Relaxed surfaces of CsTa2FO5 (P41212)

Miller indices refer to the conventional cell with roughly a = 7.4 Å, c = 10.6 Å. A slab's termination, or an adsorbate's site, needn't be the most stable one. Unless it was free, the lattice is the bulk crystal's, which may come from another functional.

A (104) slab (20 Cs, 20 F, 100 O and 40 Ta atoms), relaxed in r2SCAN with the first 81 atoms held:
180
Lattice="7.3656 0 0 0 31.3549 0 0 0 30.6589" pbc="T T F"
O 5.65 2.149 12.452
O 4.059 15.534 12.49
F 3.178 23.252 12.534
O 1.791 25.594 12.478
Ta 3.756 2.39 12.741
O 6.834 15.649 12.685
O 0.335 23.303 12.752
Cs 1.857 6.333 12.986
Cs 5.539 29.82 12.996
Ta 0.073 2.408 13.241
O 4.018 12.85 13.23
O 3.151 20.504 13.297
F 6.861 12.901 13.448
O 1.967 2.649 13.53
O 4.214 4.197 13.527
O 5.474 10.559 13.505
O 0.376 20.619 13.492
O 3.348 27.529 13.594
O 6.989 4.235 13.75
O 5.575 6.693 13.651
O 1.715 14.461 13.677
Ta 5.602 8.658 13.82
F 0.505 27.63 13.794
Ta 1.764 24.198 13.87
Ta 3.61 14.462 14.054
Cs 1.826 10.711 14.246
Cs 5.509 18.521 14.256
Ta 7.292 14.77 14.448
Ta 5.447 5.034 14.633
F 4.188 1.602 14.708
Ta 1.919 20.574 14.683
O 5.398 14.771 14.825
O 3.307 24.997 14.753
O 7.031 1.703 14.909
O 1.892 22.539 14.851
O 4.059 8.613 15.01
O 1.791 18.673 14.998
O 0.531 25.034 14.976
O 5.65 26.583 14.972
F 3.178 16.33 15.054
O 6.834 8.728 15.205
O 0.335 16.382 15.272
Ta 3.756 26.824 15.261
Cs 5.539 22.899 15.516
Cs 1.857 30.766 15.506
O 4.018 5.929 15.75
O 3.151 13.583 15.818
Ta 0.073 26.842 15.761
O 5.474 3.638 16.025
F 6.861 5.98 15.968
O 0.376 13.698 16.013
O 4.214 28.631 16.047
O 3.348 20.608 16.114
O 1.967 27.083 16.051
O 1.715 7.54 16.197
O 5.575 31.127 16.172
Ta 5.602 1.737 16.34
F 0.505 20.709 16.314
O 6.989 28.668 16.27
Ta 1.764 17.276 16.39
Ta 3.61 7.541 16.574
Cs 1.826 3.79 16.766
Cs 5.509 11.6 16.777
Ta 7.292 7.849 16.969
Ta 1.919 13.653 17.203
F 4.188 26.036 17.229
Ta 5.447 29.468 17.153
O 5.398 7.85 17.345
O 3.307 18.076 17.273
O 1.892 15.618 17.371
O 7.031 26.137 17.429
O 4.059 1.692 17.53
O 1.791 11.752 17.518
O 0.531 18.113 17.496
O 5.65 19.662 17.492
F 3.178 9.409 17.574
O 6.834 1.807 17.725
O 0.335 9.461 17.792
Ta 3.756 19.903 17.781
Cs 5.539 15.978 18.037
Cs 1.857 23.845 18.026
O 5.831 22.925 7.466
Cs 1.574 24.312 8.327
O 3.786 26.642 8.28
F 7.177 26.836 8.347
O 3.426 3.053 8.407
O 3.632 10.407 8.395
O 1.204 4.692 8.509
O 5.81 20.025 8.51
O 1.791 28.567 8.567
O 3.866 17.942 8.782
Ta 5.656 21.909 8.879
O 3.286 7.587 9.051
Ta 3.606 28.142 9.139
O 5.483 28.793 9.132
Ta 1.888 6.329 9.256
Ta 0.042 28.47 9.391
Cs 5.497 1.067 9.45
Ta 2.192 3.269 9.622
Ta 5.138 18.662 9.7
O 5.8 9.051 9.772
Ta 3.83 9.438 9.811
O 4.045 22.253 9.848
O 1.69 1.381 9.893
Cs 2.156 12.947 9.932
F 4.201 15.21 9.859
F 3.246 30.275 9.982
O 0.545 7.272 10.056
O 6.967 22.477 10.071
O 0.332 30.235 10.081
O 2.613 5.242 10.513
O 1.913 9.574 10.456
O 6.029 17.102 10.456
Cs 5.571 5.519 10.783
Ta 0.05 9.261 10.758
O 3.283 27.458 10.874
O 4.266 11.052 11.008
O 4.075 19.609 10.97
O 0.319 27.563 10.98
O 3.498 3.042 11.052
O 5.838 13.585 11.105
F 6.808 19.8 11.057
O 1.743 21.37 11.193
Ta 1.726 31.214 11.159
F 0.525 3.335 11.277
O 7.023 11.063 11.262
Ta 5.505 15.425 11.326
Ta 3.592 21.359 11.585
Cs 1.622 17.704 11.904
Ta 7.305 21.664 11.935
Cs 5.491 25.197 11.883
F 4.307 8.485 12.073
Ta 5.462 11.904 12.137
O 3.254 0.581 12.16
O 5.393 21.813 12.239
Ta 1.937 27.527 12.246
O 1.846 29.464 12.198
O 0.513 0.627 12.351
O 7.16 8.59 12.435
O 6.167 24.05 17.99
O 3.081 6.785 18.318
O 4.162 22.009 18.33
O 4.012 30.407 18.253
O 0.377 6.58 18.359
F 6.953 30.364 18.396
O 3.516 13.732 18.496
Ta 0.044 19.837 18.487
O 1.929 20.271 18.469
O 5.386 27.955 18.511
F 0.61 13.781 18.804
Ta 1.736 10.387 18.932
Ta 5.765 26.03 18.892
Ta 3.72 0.73 19.117
Cs 1.757 28.187 19.089
Ta 5.439 22.932 19.223
O 6.838 21.701 19.31
O 1.794 0.394 19.363
Ta 7.26 1.025 19.427
O 3.481 11.108 19.623
Ta 1.742 6.967 19.733
F 4.105 19.462 19.671
Cs 5.298 5.31 19.947
O 4.726 24.635 19.942
O 5.437 0.559 19.977
O 0.669 11.334 20.04
O 7.192 18.956 19.975
F 3.485 2.396 20.056
O 2.051 8.827 20.067
Ta 3.807 12.859 20.108
O 7.04 26.221 20.079
O 0.101 2.466 20.348
O 5.608 13.077 20.51
Cs 1.942 17.095 20.692
O 2.503 5.793 20.808
F 0.103 7.162 20.906
Ta 0.24 13.314 21.098
O 2.377 13.382 21.139
O 0.083 15.072 21.331
Cs 0.234 9.685 22.538
O 0.056 12.528 22.673
